Relaxed point defects in H2C5Si5 (P3m1)

Each is one defect in a periodic cell, named by the atoms that it adds and removes. Nearby atoms may have rearranged, and its site needn't be the most stable one. Unless it was free, the lattice is the bulk crystal's, which may come from another functional.

C in place of one H atom (C46H17Si45, charge -2, atomic moments summing to 0.5 μB), loosely relaxed in r2SCAN+rVV10:
108
Lattice="9.2382 0 0 4.6191 8.0005 0 0 0 14.9639" pbc="T T T"
H 3.066 0.022 0.067
H 6.162 0.019 0.065
H 9.239 0.014 0.085
H 4.618 2.664 0.06
H 6.159 5.346 0.064
H 9.238 5.35 0.056
H 12.315 5.348 0.062
C 3.073 0.011 1.17
C 6.16 0.01 1.168
C 9.237 0.009 1.188
C 4.618 2.682 1.163
C 7.696 2.678 1.186
C 10.778 2.678 1.186
C 6.156 5.342 1.168
C 9.238 5.339 1.159
C 12.319 5.343 1.165
Si 4.614 0.905 1.73
Si 1.532 0.956 1.718
Si 7.697 0.955 1.716
Si 3.028 3.533 1.697
Si 6.203 3.532 1.7
Si 9.234 3.509 1.662
Si 4.616 6.235 1.741
Si 7.698 6.225 1.731
Si 10.772 6.225 1.731
C 4.611 0.9 3.641
C 7.691 0.881 3.65
C 3.086 3.575 3.638
C 6.135 3.575 3.64
C 9.23 3.58 3.64
C 4.613 6.23 3.645
C 7.692 6.23 3.64
C 10.771 6.23 3.64
C 1.531 0.882 3.651
Si 3.068 0.012 4.238
Si 6.16 0.011 4.238
Si 9.232 0.01 4.241
Si 4.614 2.694 4.235
Si 7.695 2.686 4.195
Si 10.77 2.686 4.194
Si 6.151 5.338 4.236
Si 9.234 5.332 4.235
Si 12.317 5.338 4.237
C 3.079 0.016 6.144
C 6.153 0.016 6.144
C 9.235 0.014 6.147
C 4.616 2.682 6.143
C 7.693 2.683 6.127
C 10.777 2.683 6.127
C 6.158 5.352 6.143
C 9.235 5.355 6.144
C 12.313 5.352 6.143
Si 3.076 1.801 6.738
Si 6.161 1.801 6.738
Si 9.238 1.802 6.733
Si 4.619 4.464 6.742
Si 7.7 4.46 6.739
Si 10.776 4.459 6.739
Si 6.159 7.132 6.745
Si 9.238 7.131 6.747
Si 12.317 7.132 6.745
C 3.082 1.804 8.638
C 6.16 1.804 8.637
C 9.24 1.802 8.636
C 4.621 4.47 8.646
C 7.701 4.466 8.64
C 10.78 4.466 8.64
C 6.161 7.134 8.643
C 9.24 7.135 8.644
C 12.319 7.134 8.642
Si 1.546 0.916 9.255
Si 4.623 0.916 9.254
Si 7.701 0.916 9.254
Si 3.083 3.582 9.261
Si 6.165 3.582 9.26
Si 9.243 3.579 9.261
Si 7.703 6.247 9.257
Si 10.782 6.247 9.257
Si 4.623 6.252 9.263
C 1.558 0.917 11.144
C 7.695 0.917 11.141
C 4.626 0.918 11.15
C 3.088 3.587 11.163
C 6.166 3.586 11.163
C 9.247 3.591 11.152
C 10.782 6.249 11.153
C 4.627 6.256 11.169
C 7.71 6.25 11.153
Si 3.086 1.803 11.762
Si 6.163 1.802 11.762
Si 9.242 1.796 11.77
Si 4.625 4.474 11.769
Si 7.708 4.472 11.77
Si 10.78 4.472 11.769
Si 6.171 7.145 11.762
Si 9.243 7.14 11.755
Si 12.316 7.146 11.76
H 9.243 7.141 13.248
H 3.105 1.799 13.252
H 6.14 1.797 13.251
H 4.623 4.471 13.262
H 7.708 4.486 13.26
H 10.778 4.484 13.259
H 6.196 7.127 13.254
H 12.29 7.134 13.253
C 9.233 1.7 13.561
H 8.319 1.755 14.165
H 10.133 1.794 14.187

H in place of one Si atom (C45H19Si44, charge -1, atomic moments summing to 1 μB), loosely relaxed in r2SCAN+rVV10:
108
Lattice="9.2382 0 0 4.6191 8.0005 0 0 0 14.9639" pbc="T T T"
H 3.077 -0.001 0.03
H 6.15 0.001 0.03
H 9.231 0.012 0.024
H 4.613 2.654 0.019
H 7.695 2.666 0.024
H 10.762 2.664 0.023
H 6.165 5.346 0.02
H 9.231 5.34 0.029
H 12.298 5.347 0.019
C 3.075 0.003 1.132
C 6.153 0.004 1.133
C 9.233 0.006 1.126
C 4.613 2.668 1.121
C 7.693 2.671 1.127
C 10.771 2.67 1.125
C 6.155 5.341 1.122
C 9.233 5.338 1.132
C 12.31 5.34 1.122
Si 1.531 0.891 1.715
Si 4.611 0.891 1.717
Si 7.691 0.891 1.715
Si 3.071 3.559 1.704
Si 6.147 3.56 1.704
Si 9.23 3.557 1.713
Si 4.611 6.225 1.707
Si 7.69 6.224 1.717
Si 10.77 6.224 1.717
C 1.531 0.887 3.609
C 4.609 0.888 3.615
C 7.687 0.891 3.61
C 3.07 3.559 3.598
C 6.139 3.561 3.596
C 9.224 3.555 3.608
C 4.608 6.221 3.601
C 7.689 6.222 3.615
C 10.767 6.222 3.615
Si 3.07 0.003 4.239
Si 6.155 0.002 4.238
Si 9.232 0.014 4.244
Si 4.608 2.671 4.232
Si 7.68 2.675 4.219
Si 10.762 2.663 4.234
Si 6.147 5.338 4.235
Si 9.231 5.332 4.237
Si 12.312 5.335 4.235
C 6.154 0.002 6.129
C 1.679 2.747 6.069
C 4.618 2.668 6.124
C 7.619 2.717 6.081
C 6.159 5.334 6.126
C 9.232 5.336 6.128
C 12.311 5.338 6.127
C 4.623 7.849 6.08
C 7.7 7.997 6.129
H 8.515 2.19 6.442
Si 6.154 1.782 6.74
Si 4.619 4.451 6.739
Si 7.693 4.451 6.739
Si 6.154 7.123 6.748
Si 9.24 7.113 6.744
Si 3.071 1.772 6.751
Si 10.767 4.443 6.752
Si 12.323 7.13 6.752
C 3.089 1.774 8.642
C 6.167 1.776 8.634
C 4.624 4.445 8.637
C 7.707 4.443 8.635
C 10.782 4.447 8.642
C 6.17 7.108 8.644
C 9.244 7.111 8.64
C 12.319 7.11 8.644
C 9.254 1.767 8.784
Si 1.537 0.894 9.248
Si 7.726 0.896 9.241
Si 9.249 3.536 9.24
Si 6.172 3.555 9.248
Si 4.631 0.893 9.254
Si 3.085 3.555 9.251
Si 4.628 6.229 9.251
Si 7.706 6.22 9.255
Si 10.788 6.223 9.256
C 1.57 0.884 11.18
C 4.634 0.893 11.159
C 7.7 0.887 11.172
C 3.092 3.56 11.158
C 6.172 3.56 11.154
C 9.252 3.572 11.17
C 4.632 6.228 11.158
C 7.712 6.225 11.161
C 10.79 6.227 11.161
Si 9.251 1.779 11.737
Si 3.095 1.779 11.763
Si 6.169 1.78 11.759
Si 4.63 4.448 11.752
Si 7.71 4.447 11.758
Si 10.787 4.449 11.76
Si 6.172 7.112 11.762
Si 9.248 7.114 11.756
Si 12.326 7.114 11.76
H 9.246 1.781 13.239
H 4.63 4.445 13.248
H 3.119 1.803 13.26
H 6.147 1.801 13.257
H 7.681 4.451 13.256
H 10.81 4.453 13.257
H 6.162 7.078 13.26
H 9.245 7.117 13.254
H 12.332 7.089 13.258

H in place of one Si atom (C45H19Si44, charge -3), loosely relaxed in r2SCAN+rVV10:
108
Lattice="9.2382 0 0 4.6191 8.0005 0 0 0 14.9639" pbc="T T T"
H 9.243 0.014 0.028
H 4.636 2.646 0.015
H 7.713 2.656 0.031
H 10.766 2.653 0.027
H 6.184 5.328 0.016
H 9.241 5.328 0.034
H 12.296 5.345 0.008
H 7.699 7.997 0.032
H 10.782 7.996 0.033
C 1.546 2.663 1.129
C 4.628 2.661 1.116
C 7.706 2.662 1.133
C 3.08 5.333 1.109
C 6.168 5.33 1.117
C 9.243 5.331 1.136
C 4.625 7.997 1.13
C 7.703 7.998 1.134
C 10.782 7.997 1.135
Si 1.54 0.885 1.739
Si 4.62 0.886 1.727
Si 7.704 0.881 1.733
Si 9.244 3.548 1.733
Si 3.086 3.554 1.713
Si 6.16 3.551 1.72
Si 4.621 6.211 1.713
Si 7.699 6.218 1.729
Si 10.782 6.216 1.727
C 1.536 0.883 3.614
C 4.616 0.882 3.615
C 7.697 0.879 3.614
C 9.237 3.549 3.614
C 3.083 3.553 3.583
C 6.156 3.55 3.603
C 4.617 6.208 3.584
C 7.697 6.217 3.616
C 10.775 6.216 3.616
Si 4.613 2.67 4.243
Si 7.701 2.66 4.244
Si 3.088 5.324 4.248
Si 6.151 5.333 4.245
Si 9.239 5.321 4.249
Si 10.783 7.999 4.248
Si 3.068 0.004 4.25
Si 1.542 2.66 4.303
Si 4.624 7.993 4.302
C 3.077 0.002 6.127
C 1.621 2.722 6.082
C 4.63 2.658 6.129
C 7.633 2.701 6.098
C 6.172 5.33 6.129
C 9.24 5.332 6.129
C 12.303 5.344 6.135
C 4.614 7.894 6.086
C 10.776 7.996 6.129
H 8.54 2.159 6.44
Si 3.02 1.81 6.714
Si 6.162 1.779 6.736
Si 7.702 4.439 6.736
Si 10.784 4.387 6.716
Si 4.616 4.453 6.724
Si 9.234 7.114 6.731
Si 12.371 7.136 6.718
Si 6.104 7.152 6.715
C 3.075 1.782 8.632
C 6.157 1.778 8.638
C 4.619 4.452 8.633
C 7.702 4.451 8.64
C 10.774 4.451 8.636
C 6.157 7.121 8.634
C 9.237 7.116 8.634
C 12.313 7.118 8.637
C 9.226 1.789 8.865
Si 1.503 0.919 9.231
Si 4.613 0.904 9.236
Si 7.731 0.91 9.246
Si 9.243 3.529 9.249
Si 3.071 3.56 9.233
Si 6.166 3.56 9.236
Si 4.62 6.243 9.234
Si 7.689 6.232 9.237
Si 10.788 6.225 9.234
C 1.574 0.886 11.185
C 4.622 0.901 11.153
C 7.67 0.883 11.194
C 3.084 3.568 11.152
C 6.166 3.566 11.15
C 9.243 3.608 11.198
C 4.623 6.237 11.152
C 7.7 6.235 11.155
C 10.781 6.235 11.155
Si 9.24 1.789 11.682
Si 4.622 4.456 11.736
Si 9.24 7.122 11.736
Si 3.085 1.785 11.755
Si 6.153 1.784 11.759
Si 7.7 4.462 11.76
Si 10.782 4.463 11.76
Si 6.164 7.123 11.755
Si 12.313 7.117 11.759
H 9.24 1.784 13.196
H 4.627 4.453 13.235
H 9.238 7.123 13.238
H 3.132 1.823 13.255
H 6.1 1.831 13.258
H 7.63 4.479 13.259
H 10.847 4.482 13.26
H 12.328 7.049 13.258
H 6.149 7.063 13.255

H in place of one Si atom (C45H19Si44, charge -2, atomic moments summing to 0.5 μB), loosely relaxed in r2SCAN+rVV10:
108
Lattice="9.2382 0 0 4.6191 8.0005 0 0 0 14.9639" pbc="T T T"
H 9.235 0.01 0.019
H 4.627 2.646 0.016
H 7.704 2.659 0.025
H 10.762 2.657 0.021
H 6.182 5.33 0.012
H 9.236 5.332 0.031
H 12.287 5.344 0.008
H 7.702 7.993 0.027
H 10.773 7.995 0.029
C 1.538 2.662 1.123
C 4.621 2.661 1.118
C 7.7 2.662 1.127
C 6.163 5.33 1.113
C 9.238 5.331 1.133
C 12.311 5.333 1.109
C 4.619 7.997 1.121
C 7.7 7.997 1.129
C 10.777 7.998 1.131
Si 1.536 0.882 1.718
Si 4.616 0.884 1.72
Si 7.698 0.881 1.721
Si 9.236 3.549 1.719
Si 3.078 3.553 1.701
Si 6.156 3.552 1.708
Si 4.616 6.211 1.698
Si 7.694 6.217 1.719
Si 10.776 6.217 1.719
C 1.534 0.875 3.603
C 4.614 0.881 3.613
C 7.695 0.878 3.608
C 9.231 3.549 3.609
C 3.078 3.553 3.588
C 6.152 3.551 3.598
C 4.613 6.207 3.577
C 7.692 6.215 3.613
C 10.771 6.215 3.614
Si 1.533 2.652 4.239
Si 4.615 2.667 4.235
Si 7.692 2.659 4.233
Si 3.084 5.33 4.236
Si 6.147 5.331 4.24
Si 9.234 5.325 4.243
Si 7.69 7.998 4.242
Si 10.781 7.998 4.243
Si 4.619 7.991 4.27
C 1.683 2.747 6.056
C 4.622 2.665 6.125
C 7.628 2.707 6.091
C 6.168 5.33 6.128
C 9.232 5.332 6.129
C 12.307 5.334 6.127
C 4.625 7.887 6.07
C 7.699 7.992 6.126
C 10.776 7.998 6.128
H 8.514 2.159 6.459
Si 3.063 1.773 6.745
Si 6.16 1.778 6.744
Si 7.694 4.442 6.747
Si 4.621 4.453 6.735
Si 6.121 7.138 6.729
Si 9.239 7.113 6.742
Si 12.358 7.147 6.734
Si 10.764 4.429 6.753
C 3.078 1.781 8.64
C 6.16 1.781 8.639
C 4.62 4.452 8.635
C 7.702 4.451 8.644
C 10.775 4.451 8.647
C 6.161 7.122 8.636
C 9.239 7.116 8.639
C 12.317 7.122 8.637
C 9.237 1.794 8.821
Si 1.501 0.919 9.244
Si 4.621 0.901 9.249
Si 7.741 0.919 9.248
Si 3.078 3.561 9.247
Si 6.168 3.561 9.247
Si 4.623 6.243 9.241
Si 7.693 6.231 9.249
Si 10.79 6.231 9.248
Si 9.24 3.526 9.262
C 1.571 0.889 11.189
C 4.626 0.9 11.159
C 7.682 0.888 11.189
C 3.086 3.567 11.157
C 6.168 3.566 11.156
C 9.246 3.601 11.202
C 4.626 6.237 11.153
C 7.704 6.235 11.16
C 10.786 6.235 11.159
Si 9.244 1.789 11.715
Si 4.625 4.456 11.744
Si 9.243 7.121 11.745
Si 3.088 1.785 11.763
Si 6.16 1.784 11.763
Si 7.703 4.46 11.767
Si 10.785 4.462 11.768
Si 6.166 7.122 11.761
Si 12.32 7.121 11.761
H 9.243 1.783 13.223
H 4.625 4.454 13.242
H 9.243 7.121 13.246
H 3.132 1.821 13.262
H 6.113 1.822 13.262
H 7.641 4.476 13.265
H 10.845 4.479 13.266
H 6.152 7.065 13.26
H 12.331 7.061 13.26

H in place of one C atom (C44H19Si45, charge -1), loosely relaxed in r2SCAN+rVV10:
108
Lattice="9.2382 0 0 4.6191 8.0005 0 0 0 14.9639" pbc="T T T"
H 10.724 2.712 0.038
H 10.677 7.962 0.042
H 0.901 0.407 0.086
H 4.602 2.664 0.054
H 7.652 2.762 0.058
H 9.236 5.313 0.051
H 3.131 5.398 0.063
H 6.112 5.399 0.074
H 7.83 7.899 0.052
H 8.516 0.609 0.418
C 10.739 2.637 1.139
C 10.715 7.991 1.144
C 4.593 2.676 1.157
C 7.631 2.743 1.16
C 9.25 5.309 1.154
C 6.146 5.369 1.175
C 12.346 5.387 1.165
C 7.766 7.952 1.152
Si 1.482 0.718 1.473
Si 7.644 0.904 1.579
Si 4.599 0.893 1.747
Si 9.214 3.533 1.725
Si 3.052 3.556 1.725
Si 6.112 3.599 1.737
Si 7.713 6.199 1.735
Si 10.774 6.221 1.725
Si 4.66 6.353 1.816
C 1.521 0.85 3.558
C 4.607 0.88 3.638
C 7.698 0.867 3.555
C 3.059 3.536 3.628
C 6.137 3.543 3.638
C 9.224 3.536 3.625
C 7.691 6.195 3.637
C 10.768 6.203 3.629
C 4.609 6.179 3.7
Si 1.525 2.619 4.198
Si 7.688 2.641 4.208
Si 4.603 2.656 4.24
Si 3.069 5.308 4.248
Si 9.232 5.312 4.236
Si 4.617 7.985 4.201
Si 7.671 7.99 4.208
Si 10.78 7.99 4.209
Si 6.151 5.312 4.259
C 1.528 2.644 6.12
C 7.689 2.646 6.121
C 4.607 2.653 6.139
C 9.232 5.314 6.135
C 12.303 5.313 6.146
C 7.687 7.985 6.123
C 10.775 7.988 6.119
C 13.846 7.99 6.123
C 6.156 5.315 6.153
Si 3.068 1.761 6.738
Si 6.153 1.764 6.737
Si 9.232 1.762 6.736
Si 7.696 4.425 6.744
Si 10.77 4.422 6.742
Si 6.15 7.102 6.738
Si 9.232 7.099 6.728
Si 12.314 7.1 6.736
Si 4.612 4.432 6.75
C 3.073 1.765 8.641
C 6.155 1.765 8.638
C 9.233 1.766 8.64
C 4.615 4.432 8.648
C 7.697 4.428 8.642
C 10.772 4.428 8.642
C 6.153 7.102 8.64
C 9.236 7.1 8.632
C 12.314 7.101 8.637
Si 1.536 0.879 9.263
Si 4.617 0.878 9.255
Si 7.697 0.878 9.259
Si 3.076 3.544 9.261
Si 6.158 3.544 9.26
Si 9.237 3.542 9.263
Si 4.617 6.214 9.261
Si 7.696 6.213 9.252
Si 10.777 6.212 9.253
C 1.54 0.882 11.166
C 4.62 0.882 11.158
C 7.699 0.882 11.161
C 3.081 3.547 11.165
C 6.161 3.548 11.163
C 9.24 3.548 11.164
C 4.62 6.215 11.163
C 7.7 6.215 11.154
C 10.78 6.215 11.157
Si 3.078 1.766 11.769
Si 6.158 1.767 11.764
Si 9.235 1.769 11.778
Si 4.618 4.435 11.765
Si 7.699 4.438 11.762
Si 10.777 4.436 11.762
Si 6.159 7.101 11.771
Si 9.237 7.101 11.755
Si 12.317 7.104 11.768
H 9.236 7.096 13.248
H 3.085 1.764 13.262
H 6.152 1.763 13.258
H 9.224 1.771 13.265
H 4.618 4.432 13.259
H 7.695 4.448 13.255
H 10.779 4.445 13.256
H 6.163 7.094 13.26
H 12.314 7.105 13.261

H in place of one C atom (C44H19Si45, charge -3), loosely relaxed in r2SCAN+rVV10:
108
Lattice="9.2382 0 0 4.6191 8.0005 0 0 0 14.9639" pbc="T T T"
H 4.636 2.645 0.03
H 7.722 2.652 0.027
H 10.776 2.683 0.015
H 6.197 5.31 0.02
H 9.25 5.32 0.041
H 12.294 5.313 0.016
H 4.622 7.986 0.017
H 7.734 7.961 0.021
H 10.793 7.968 0.031
C 4.635 2.649 1.132
C 7.715 2.648 1.129
C 1.55 2.657 1.116
C 3.086 5.316 1.118
C 6.176 5.314 1.121
C 9.25 5.319 1.143
C 4.634 7.982 1.119
C 7.717 7.981 1.123
C 10.795 7.982 1.132
Si 1.553 0.873 1.717
Si 4.634 0.867 1.732
Si 7.718 0.866 1.741
Si 3.089 3.537 1.723
Si 6.174 3.535 1.731
Si 9.247 3.535 1.732
Si 4.628 6.2 1.718
Si 7.703 6.206 1.733
Si 10.791 6.205 1.734
C 1.57 0.883 3.577
C 4.638 0.863 3.617
C 7.725 0.859 3.609
C 3.088 3.533 3.61
C 6.175 3.53 3.615
C 9.246 3.537 3.618
C 4.622 6.174 3.579
C 7.698 6.205 3.619
C 10.785 6.2 3.622
Si 1.551 2.64 4.245
Si 4.633 2.646 4.242
Si 9.24 5.32 4.249
Si 7.716 2.628 4.263
Si 3.098 5.315 4.25
Si 6.15 5.319 4.259
Si 7.701 7.994 4.256
Si 10.814 7.985 4.264
Si 4.695 7.944 4.391
H 8.517 0.463 5.845
C 4.627 2.651 6.13
C 7.713 2.674 6.144
C 10.783 2.686 6.117
C 3.063 5.295 6.132
C 6.143 5.344 6.129
C 9.226 5.33 6.131
C 7.691 7.987 6.122
C 10.784 7.97 6.15
Si 5.856 7.287 6.608
Si 9.294 1.625 6.728
Si 3.07 1.758 6.71
Si 6.187 1.759 6.723
Si 10.771 4.437 6.723
Si 4.623 4.453 6.717
Si 7.668 4.455 6.722
Si 9.22 7.119 6.724
Si 12.487 7.129 6.732
C 3.066 1.778 8.626
C 6.155 1.778 8.637
C 4.61 4.447 8.633
C 10.762 4.448 8.636
C 7.687 4.455 8.636
C 9.222 7.111 8.637
C 9.223 1.801 8.683
C 6.143 7.112 8.656
C 12.289 7.102 8.689
Si 1.517 0.879 9.227
Si 4.611 0.891 9.229
Si 7.701 0.885 9.245
Si 3.07 3.561 9.228
Si 6.154 3.563 9.232
Si 9.223 3.56 9.241
Si 4.617 6.242 9.234
Si 7.663 6.241 9.223
Si 10.767 6.23 9.244
C 4.615 0.899 11.146
C 3.074 3.565 11.147
C 1.539 0.904 11.163
C 7.693 0.899 11.169
C 6.156 3.565 11.151
C 9.233 3.576 11.174
C 4.613 6.225 11.168
C 7.696 6.233 11.162
C 10.762 6.226 11.176
Si 3.074 1.786 11.741
Si 6.151 1.785 11.743
Si 9.234 1.789 11.745
Si 4.612 4.449 11.743
Si 6.152 7.12 11.742
Si 12.307 7.114 11.747
Si 7.691 4.459 11.751
Si 10.77 4.451 11.757
Si 9.226 7.119 11.752
H 3.096 1.796 13.24
H 6.132 1.793 13.241
H 9.233 1.788 13.245
H 4.61 4.418 13.242
H 6.156 7.122 13.242
H 12.304 7.115 13.247
H 10.807 4.425 13.255
H 7.664 4.45 13.25
H 9.219 7.162 13.251

H in place of one C atom (C44H19Si45, charge -2, atomic moments summing to 0.3 μB), loosely relaxed in r2SCAN+rVV10:
108
Lattice="9.2382 0 0 4.6191 8.0005 0 0 0 14.9639" pbc="T T T"
H 4.602 2.625 0.036
H 7.701 2.665 0.017
H 10.767 2.697 0.007
H 6.199 5.275 0.008
H 9.235 5.3 0.038
H 12.261 5.272 0.009
H 7.75 7.935 0.007
H 10.739 7.943 0.018
C 1.534 2.646 1.108
C 4.612 2.629 1.138
C 7.695 2.636 1.119
C 3.065 5.293 1.11
C 6.164 5.29 1.109
C 9.235 5.3 1.141
C 4.619 7.963 1.095
C 7.708 7.959 1.108
C 10.771 7.962 1.119
Si 4.616 0.847 1.73
Si 1.546 0.859 1.67
Si 7.693 0.85 1.696
Si 3.07 3.52 1.729
Si 6.152 3.514 1.723
Si 9.231 3.518 1.725
Si 4.612 6.172 1.678
Si 7.69 6.185 1.721
Si 10.774 6.186 1.727
C 1.566 0.868 3.54
C 4.62 0.839 3.626
C 7.701 0.843 3.577
C 3.065 3.518 3.625
C 6.149 3.506 3.612
C 9.226 3.521 3.618
C 4.611 6.152 3.552
C 7.684 6.185 3.614
C 10.776 6.185 3.62
Si 4.607 2.624 4.247
Si 7.697 2.62 4.249
Si 6.143 5.293 4.239
Si 9.232 5.307 4.246
Si 4.68 7.94 4.199
Si 7.676 7.971 4.239
Si 10.805 7.968 4.246
Si 1.522 2.624 4.251
Si 3.084 5.305 4.251
H 9.189 0.786 5.526
C 4.594 2.624 6.136
C 7.654 2.708 6.133
C 10.746 2.667 6.146
C 3.091 5.327 6.141
C 6.143 5.28 6.12
C 9.229 5.333 6.132
C 7.613 7.982 6.124
C 10.849 7.991 6.131
Si 3.034 1.756 6.738
Si 6.168 1.769 6.741
Si 4.612 4.417 6.74
Si 7.677 4.457 6.738
Si 10.778 4.454 6.742
Si 5.913 7.068 6.676
Si 9.235 7.114 6.735
Si 9.146 1.772 6.795
Si 12.555 7.16 6.813
C 3.063 1.78 8.64
C 6.158 1.781 8.644
C 4.612 4.44 8.648
C 7.692 4.464 8.645
C 10.771 4.463 8.647
C 6.136 7.114 8.641
C 9.233 7.121 8.636
C 9.227 1.83 8.71
C 12.314 7.11 8.709
Si 1.522 0.896 9.25
Si 4.614 0.901 9.242
Si 3.071 3.565 9.249
Si 6.157 3.565 9.247
Si 7.681 6.251 9.235
Si 7.702 0.9 9.264
Si 9.236 3.591 9.277
Si 4.617 6.227 9.266
Si 10.779 6.241 9.257
C 1.539 0.911 11.169
C 4.62 0.914 11.156
C 7.699 0.916 11.184
C 3.078 3.578 11.163
C 6.164 3.578 11.162
C 9.239 3.6 11.198
C 4.624 6.237 11.187
C 10.773 6.248 11.176
C 7.699 6.252 11.159
Si 3.077 1.796 11.753
Si 6.156 1.8 11.76
Si 9.239 1.807 11.765
Si 4.619 4.457 11.762
Si 7.693 4.479 11.766
Si 10.781 4.474 11.774
Si 6.16 7.133 11.764
Si 9.233 7.135 11.757
Si 12.316 7.132 11.764
H 3.088 1.796 13.252
H 6.132 1.807 13.258
H 9.249 1.798 13.265
H 4.62 4.424 13.26
H 7.655 4.489 13.265
H 10.82 4.471 13.271
H 6.177 7.134 13.263
H 9.224 7.149 13.255
H 12.308 7.124 13.262
H 4.609 7.96 14.956
